Relaxed surfaces of SmMoO4Cl (C2/m)

Miller indices refer to the conventional cell with roughly a = 10.5 Å, b = 7.5 Å, c = 7.0 Å, beta = 106.8°. A slab's termination, or an adsorbate's site, needn't be the most stable one. Unless it was free, the lattice is the bulk crystal's, which may come from another functional.

A (100) slab (6 Cl, 6 Mo, 24 O and 6 Sm atoms), relaxed in r2SCAN:
42
Lattice="6.9184 0 0 0 7.3796 0 0 0 31.1253" pbc="T T F"
O 3.806 0 7.817
Cl 6.627 3.69 8.134
Mo 3.862 0 9.493
O 2.18 0 10.087
O 4.942 1.361 10.055
O 4.942 6.019 10.055
Sm 5.32 3.69 10.331
O 2.993 3.69 10.784
Sm 6.916 0 10.925
O 0.428 2.319 11.136
O 0.428 5.061 11.136
Mo 1.458 3.69 11.628
O 5.348 3.69 12.713
Cl 5.188 0 13.034
Cl 1.601 0 13.196
O 1.677 3.69 13.366
Mo 5.489 3.69 14.447
O 6.5 2.323 15.005
O 6.5 5.057 15.005
O 3.896 3.69 15.151
Sm 6.788 0 15.357
Sm 1.632 3.69 15.768
O 4.524 0 15.975
O 1.921 1.367 16.12
O 1.921 6.013 16.12
Mo 2.932 0 16.678
O 6.744 0 17.76
Cl 6.82 3.69 17.929
Cl 3.232 3.69 18.091
O 3.073 0 18.413
Mo 0.044 0 19.497
O 1.074 1.371 19.99
O 1.074 6.008 19.99
Sm 1.505 3.69 20.201
O 5.428 0 20.341
Sm 3.101 0 20.795
O 6.241 3.69 21.038
O 3.478 2.329 21.07
O 3.478 5.05 21.07
Mo 4.559 3.69 21.632
Cl 1.794 0 22.991
O 4.614 3.69 23.309
